Relaxed structures from a DFT study of C on Si's site near the interface of SiO2 on 4H-SiC(1-100)

They can include metastable forms and reference structures, such as a clean host or a free molecule. Learned potentials proposed many of the starting structures, and made any amorphous part.

A periodic cell (C161H8O138Si223), relaxed in HSE06:
530
Lattice="12.3112 10.0772 0 -12.3112 10.0772 0 -0.1149 0.7693 25.09" pbc="T T T"
Si -4.683 5.166 0.201
Si 4.531 5.278 0.187
C -4.541 7.071 0.216
C 7.769 7.074 0.211
C -7.695 7.192 0.169
C 4.614 7.192 0.167
H -9.265 10.028 0.194
H 3.045 10.028 0.193
Si -4.683 15.245 0.193
Si 4.532 15.355 0.186
Si 1.484 5.292 0.332
C 1.496 7.182 0.255
Si 1.485 15.37 0.33
C 1.497 17.26 0.255
Si -1.558 5.144 0.373
C -1.563 7.036 0.383
Si -1.56 15.222 0.368
C -1.565 17.114 0.379
Si 3.032 2.785 1.135
C -3.155 4.54 1.146
Si -9.246 7.761 1.145
Si -6.138 7.769 1.072
Si 3.063 7.761 1.143
Si 6.17 7.77 1.07
Si 3.032 12.862 1.132
C -3.157 14.618 1.141
C -6.231 14.654 1.063
C 6.079 14.653 1.066
Si -0.01 2.647 1.177
Si -3.121 2.696 1.247
C -0.006 4.534 1.191
C 3.04 4.677 1.198
Si -3.091 7.755 1.217
Si -0.025 7.759 1.199
Si 9.219 7.756 1.214
C -9.259 9.629 1.217
C -0.071 9.637 1.214
C 3.05 9.629 1.215
C -6.134 9.653 1.186
C -3.113 9.651 1.204
C 6.172 9.654 1.184
C 9.197 9.652 1.203
Si -0.012 12.725 1.174
Si -6.208 12.768 1.157
Si -3.122 12.773 1.244
Si 6.102 12.768 1.157
C -0.007 14.612 1.188
C 3.04 14.755 1.197
Si -0.025 17.836 1.197
C -0.07 19.714 1.214
C 1.536 2.086 2.045
Si -7.711 10.28 2.041
Si 4.595 10.279 2.043
C -7.755 12.179 2.018
C 1.535 12.164 2.041
C 4.554 12.178 2.016
C -1.562 2.079 2.088
Si -10.804 10.27 2.058
Si -4.637 10.266 2.114
Si -1.582 10.263 2.114
Si 1.506 10.271 2.057
Si 7.67 10.266 2.11
Si 10.729 10.262 2.114
C -4.672 12.162 2.084
C -1.563 12.157 2.085
C 7.638 12.163 2.084
Si -6.195 5.217 2.888
Si -3.126 5.211 2.93
Si 6.115 5.217 2.885
C -6.154 7.116 2.87
C 3.059 7.137 2.93
C 6.152 7.116 2.868
Si -3.128 15.288 2.926
C 3.061 17.215 2.931
Si -0.023 5.199 2.961
Si 3.05 5.25 2.961
C -3.097 7.106 2.964
C -0.02 7.099 2.955
Si -0.024 15.277 2.959
Si 3.051 15.328 2.959
C -3.1 17.184 2.962
C -0.021 17.177 2.955
Si -1.564 2.702 3.847
Si 1.519 2.705 3.826
C -4.662 4.594 3.814
C -1.579 4.589 3.827
C 4.59 4.601 3.816
Si -4.639 7.735 3.827
Si -1.557 7.731 3.848
Si 1.518 7.746 3.833
Si 7.667 7.735 3.823
Si -7.7 7.751 3.796
Si 4.606 7.752 3.796
C -10.804 9.634 3.835
C -7.708 9.64 3.82
C 1.504 9.634 3.833
C 4.593 9.64 3.826
Si -7.736 12.787 3.808
Si -4.654 12.782 3.84
Si -1.565 12.78 3.843
Si 1.518 12.783 3.822
Si 4.574 12.786 3.806
Si 7.656 12.783 3.841
C -4.663 14.67 3.811
C -1.58 14.668 3.823
C 1.517 14.673 3.849
C 4.59 14.677 3.815
Si -1.559 17.807 3.847
Si 1.519 17.823 3.834
C 1.517 4.595 3.852
C -4.63 9.623 3.871
C -1.568 9.619 3.867
C 7.671 9.623 3.863
C 10.74 9.619 3.868
Si -0.026 0.182 4.732
C -0.024 2.079 4.718
Si -9.257 10.26 4.711
Si -6.178 10.264 4.721
Si -0.026 10.261 4.729
Si 3.041 10.262 4.72
Si 6.124 10.264 4.72
Si 9.207 10.257 4.746
C -9.262 12.157 4.709
C -6.194 12.157 4.698
C -3.105 12.155 4.724
C -0.025 12.158 4.712
C 3.047 12.156 4.705
C 6.115 12.157 4.697
C 9.205 12.156 4.727
Si -3.091 10.259 4.757
Si -4.647 5.228 5.595
Si -1.571 5.225 5.603
Si 1.508 5.226 5.623
Si 4.59 5.229 5.591
C -7.707 7.122 5.582
C -4.634 7.12 5.604
C -1.56 7.114 5.617
C 1.513 7.119 5.614
C 4.595 7.126 5.583
C 7.668 7.116 5.598
Si -4.65 15.302 5.593
Si -1.572 15.3 5.601
Si 1.509 15.302 5.621
Si 4.592 15.303 5.591
C -1.563 17.19 5.617
C 1.516 17.195 5.615
Si -0.032 2.705 6.488
C -3.102 4.599 6.491
C -0.04 4.594 6.502
C 3.053 4.6 6.503
Si -6.171 7.745 6.481
Si -3.092 7.748 6.502
Si -0.028 7.74 6.505
Si 3.053 7.746 6.492
Si 6.132 7.745 6.479
C -9.258 9.626 6.488
C -6.168 9.632 6.491
C -3.07 9.634 6.538
C -0.027 9.626 6.496
C 3.026 9.633 6.512
C 6.125 9.632 6.489
C 9.213 9.627 6.513
Si -9.267 12.784 6.478
Si -6.184 12.78 6.463
Si -3.097 12.78 6.493
Si -0.033 12.786 6.481
Si 3.042 12.779 6.472
Si 6.125 12.781 6.462
Si 9.212 12.784 6.498
C -6.19 14.669 6.468
C -3.103 14.668 6.484
C -0.041 14.672 6.497
C 3.054 14.669 6.498
C 6.124 14.669 6.469
Si -3.102 17.815 6.497
Si -0.028 17.813 6.509
Si 3.062 17.813 6.49
C -0.028 19.702 6.505
C -7.72 12.153 7.328
C 1.496 12.154 7.347
C 4.588 12.154 7.324
C -1.559 2.085 7.398
C 1.499 2.076 7.36
Si -10.801 10.258 7.379
Si -7.714 10.258 7.359
Si -4.624 10.264 7.379
Si -1.516 10.274 7.431
Si 1.469 10.269 7.409
Si 4.579 10.26 7.36
Si 7.668 10.262 7.374
Si 10.753 10.262 7.4
C -4.643 12.156 7.353
C -1.555 12.164 7.387
C 7.665 12.156 7.353
C -6.157 7.117 8.249
C 6.139 7.117 8.246
Si -6.189 15.302 8.234
Si 6.126 15.302 8.235
Si -3.09 5.24 8.27
Si -0.049 5.225 8.284
Si 3.045 5.234 8.289
C -3.076 7.146 8.281
C -0.036 7.115 8.287
C 3.042 7.142 8.281
Si -3.095 15.287 8.266
Si -0.049 15.285 8.284
Si 3.048 15.28 8.287
C -3.098 17.185 8.272
C -0.036 17.182 8.291
C 3.062 17.181 8.276
Si 1.488 2.694 9.126
C -4.649 4.599 9.094
C 1.487 4.584 9.149
Si -7.685 7.726 9.144
Si 4.613 7.736 9.142
C -7.7 9.611 9.122
C -4.588 9.635 9.146
C 4.559 9.617 9.121
C 7.67 9.629 9.143
Si 1.473 12.714 9.126
Si -7.717 12.782 9.077
Si -4.644 12.782 9.118
Si 4.594 12.778 9.074
Si 7.667 12.786 9.117
C -4.654 14.668 9.093
Si -1.557 2.71 9.185
C -1.58 4.602 9.212
C 4.606 4.597 9.164
Si 7.673 7.742 9.15
Si -4.622 7.752 9.153
Si -1.544 7.783 9.198
Si 1.482 7.777 9.165
C -10.806 9.623 9.157
C 10.757 9.631 9.176
C 1.332 9.697 9.247
Si -1.542 12.733 9.185
C -1.569 14.644 9.214
C 1.475 14.623 9.153
C 4.611 14.667 9.165
Si -1.579 17.817 9.184
Si 1.514 17.811 9.154
C -1.376 9.707 9.267
C -9.256 12.12 9.906
C 3.056 12.119 9.902
C 6.111 12.146 9.948
Si -9.243 10.222 10.006
Si 3.009 10.233 10.011
Si -6.16 10.263 9.989
Si 6.111 10.263 9.987
Si 9.213 10.27 10.041
C -6.199 12.146 9.95
C -3.115 12.155 10.015
C 9.197 12.154 10.014
C -0.013 2.095 10.108
Si -3.035 10.28 10.05
C -0.02 10.254 10.059
C -0.011 11.955 10.083
Si -0.021 20.341 10.086
Si -4.66 5.234 10.84
Si -4.662 15.308 10.837
Si 1.48 5.236 10.911
C -7.642 7.11 10.928
C -4.627 7.132 10.933
C 1.523 7.122 10.918
C 4.668 7.112 10.922
C 7.68 7.13 10.932
Si 1.479 15.293 10.907
C 1.518 17.188 10.927
Si 4.649 5.22 10.973
Si -1.593 5.258 11.013
C -1.601 7.149 10.982
Si -1.592 15.315 11.008
Si 4.651 15.293 10.974
C -1.601 17.213 10.987
C -0.014 9.695 11.634
Si -9.276 12.775 11.6
Si 3.038 12.775 11.593
C 3.033 4.587 11.731
Si -0.025 7.793 11.742
Si -6.241 12.751 11.701
Si 6.07 12.751 11.698
C 3.036 14.659 11.728
C -3.19 4.564 11.778
Si 3.113 7.695 11.759
Si -6.132 7.805 11.824
Si 6.175 7.804 11.824
C -9.234 9.563 11.787
C 3.081 9.563 11.774
C -6.165 9.678 11.752
C -3.088 9.691 11.822
C 6.135 9.677 11.751
C 9.222 9.691 11.828
Si -3.101 12.763 11.78
Si 9.211 12.762 11.784
C -6.103 14.623 11.845
C -3.192 14.639 11.774
C 6.21 14.623 11.846
Si -0.031 17.822 11.803
Si 3.109 17.765 11.768
Si -0.013 2.758 11.923
C -0.047 4.661 11.926
Si -3.134 7.818 11.864
Si -0.009 12.765 11.887
C -0.045 14.68 11.895
Si -3.137 17.89 11.866
C -0.017 19.69 11.882
C 1.614 2.052 12.644
Si 1.554 10.223 12.597
Si -7.715 10.278 12.639
Si 4.588 10.279 12.634
C 1.622 12.118 12.632
C -7.796 12.169 12.578
C -4.704 12.198 12.622
C 4.516 12.167 12.57
C 7.605 12.197 12.621
C -1.575 2.086 12.705
Si -10.739 10.22 12.682
Si -4.654 10.334 12.656
Si -1.526 10.292 12.694
Si 7.648 10.331 12.655
C -1.577 12.155 12.69
Si 10.762 10.289 12.781
O -3.615 4.936 13.132
O -3.615 15.02 13.126
O 3.293 6.925 13.209
O 3.273 16.992 13.22
O -0.058 7.161 13.261
O -0.083 17.136 13.29
Si 2.987 5.34 13.431
Si 2.982 15.402 13.43
O -5.925 7.508 13.451
O 6.386 7.508 13.453
O -3.341 7.565 13.493
Si -5.153 14.52 13.505
Si 7.155 14.518 13.508
O -3.342 17.646 13.498
Si 0.082 5.563 13.594
Si 0.075 15.54 13.591
H -1.647 2.469 13.731
H -1.632 12.524 13.721
O 2.121 2.531 13.922
O 2.125 12.572 13.918
O -4.991 12.91 13.86
O 7.314 12.906 13.861
H -7.672 9.829 14.044
H 4.615 9.831 14.042
O 1.633 9.659 14.12
Si 3.762 12.849 14.101
Si -8.551 12.859 14.109
O 1.559 5.281 14.169
O -10.577 9.721 14.214
O -4.689 9.73 14.171
O 7.608 9.731 14.171
O 1.557 15.296 14.167
O 3.992 4.407 14.309
Si -4.652 8.104 14.319
Si 7.657 8.106 14.323
O -1.396 9.784 14.253
O 3.995 14.473 14.302
O 10.817 9.831 14.354
O -5.677 5.111 14.846
O -0.913 5.168 14.803
O -0.925 15.13 14.788
O -5.672 15.194 14.84
O -8.118 12.17 15.476
O 4.21 12.172 15.468
Si 1.75 8.999 15.593
O 2.787 7.749 15.705
O 2.789 17.826 15.744
Si 1.763 19.088 15.661
Si -1.109 9.421 15.815
O -4.663 7.834 15.912
O 7.661 7.841 15.918
O 0.238 8.521 15.949
Si -1.124 19.511 15.884
O 0.236 18.622 15.955
O -1.256 3.125 16.417
Si -0.953 4.715 16.356
O -7.238 6.418 16.442
O 5.068 6.416 16.424
Si -0.983 14.765 16.363
Si -6.207 15.248 16.359
Si 6.108 15.248 16.369
O -2.366 8.724 16.526
O -1.323 13.191 16.479
O 2.299 10.126 16.637
O -2.353 18.786 16.61
O -10.02 10.106 16.745
O -0.789 10.727 16.69
Si -8.321 7.535 16.825
Si 3.979 7.533 16.797
O 11.522 10.727 16.77
Si -8.107 12.924 16.908
Si 4.199 12.928 16.9
O -6.82 13.871 16.943
O 5.485 13.877 16.957
O 2.965 3.864 17.099
O 0.468 4.951 17.134
O -2.174 5.451 17.094
O -7.681 9.032 17.078
O 4.616 9.031 17.052
O 2.952 13.939 17.082
O 0.444 15.01 17.128
O -2.188 15.556 17.071
O -4.885 5.294 17.243
Si -3.792 8.378 17.206
Si 8.507 8.372 17.234
O -4.894 15.372 17.24
Si -0.605 2.062 17.449
Si -0.615 12.105 17.442
O 0.94 2.446 17.715
Si -8.71 10.156 17.708
Si 3.574 10.159 17.651
O 0.931 12.507 17.683
Si 1.543 3.945 17.839
Si 1.529 14.006 17.823
O 4.169 11.649 17.898
O -8.118 11.653 17.916
Si -3.51 5.552 17.996
O -4.514 9.656 17.951
O 7.775 9.651 17.965
Si -3.518 15.627 17.99
O 3.26 7.111 18.191
O 3.268 17.194 18.217
O -3.61 7.166 18.302
O -3.638 17.233 18.327
O -1.282 2.165 18.905
O -1.256 12.153 18.915
O -3.449 4.392 19.145
O 3.138 9.605 19.112
O -3.437 14.453 19.123
O -9.104 9.608 19.181
O 1.82 4.351 19.375
O 1.807 14.407 19.362
Si 3.319 8.041 19.519
Si -4.298 10.215 19.493
Si 8.007 10.219 19.502
Si -8.972 8.032 19.554
O -2.733 9.794 19.646
O 9.574 9.801 19.641
O -4.428 11.877 19.772
O 7.879 11.881 19.78
O 4.795 7.829 20.132
O -7.502 7.779 20.162
Si -3.76 13.345 20.295
Si 8.545 13.349 20.307
O 2.075 7.641 20.442
O -0.621 8.18 20.369
O -0.62 18.261 20.372
Si -1.037 2.188 20.507
O -5.313 9.328 20.454
O 7 9.333 20.471
Si -1.031 12.239 20.515
O 2.077 17.72 20.456
Si -1.649 9.387 20.767
Si -1.646 19.476 20.758
Si 1.21 4.356 20.87
Si 1.206 14.425 20.862
O 0.192 3.108 20.992
O 11.523 10.751 21.032
O 0.193 13.173 20.99
O 0.405 15.832 21.045
O -2.411 2.822 21.072
O 0.406 5.759 21.057
Si 0.618 7.367 21.07
Si -6.207 8.085 21.072
Si 6.088 8.089 21.061
O -0.795 10.735 21.073
O -2.404 12.895 21.056
Si 0.616 17.441 21.073
O 6.904 6.691 21.241
O -5.379 6.697 21.257
O -4.526 14.284 21.418
O 7.774 14.275 21.434
O 2.424 14.232 21.95
O 2.426 4.153 21.956
O -2.638 8.976 21.968
O 9.684 9.001 21.971
Si -4.518 5.658 22.173
Si -4.526 15.745 22.157
O -3.092 16.532 22.344
O -3.077 6.429 22.367
O -6.821 8.373 22.532
O 5.473 8.358 22.524
O 0.643 7.905 22.579
O 0.64 17.974 22.585
Si -2.936 7.89 23.09
O -9.371 8.98 23.144
O 2.937 8.986 23.146
Si -2.942 17.984 23.082
Si 2.738 4.512 23.504
Si 2.738 14.59 23.499
Si -7.832 8.939 23.632
Si 4.476 8.937 23.63
O -5 5.475 23.725
Si 1.409 8.796 23.664
O -11.549 10.3 23.706
O 0.762 10.303 23.709
O -4.997 15.558 23.713
Si 1.41 18.87 23.663
O 4.088 5.421 23.769
O -7.342 10.5 23.772
O 4.976 10.495 23.764
O 4.087 15.499 23.767
O 1.456 5.422 23.925
O -4.305 8.238 23.934
O 8 8.248 23.93
O -1.818 10.944 23.922
O 10.495 10.947 23.922
O -4.662 10.975 23.89
O 7.651 10.979 23.891
O 1.456 15.501 23.922
H -1.626 15.576 24.046
H -1.623 5.503 24.051
O -1.66 8.11 24.069
O -1.667 18.192 24.066
Si -0.327 1.036 24.589
O 2.858 3.267 24.58
Si -0.33 11.113 24.589
Si -6.133 11.195 24.584
Si 6.177 11.196 24.582
Si -3.24 11.283 24.63
Si 9.073 11.285 24.63
O 2.858 13.346 24.576
O -0.089 2.652 24.79
O -0.093 12.729 24.787
O -6.345 12.802 24.77
O 5.963 12.802 24.77
O -3.229 12.902 24.836
O 9.085 12.905 24.837
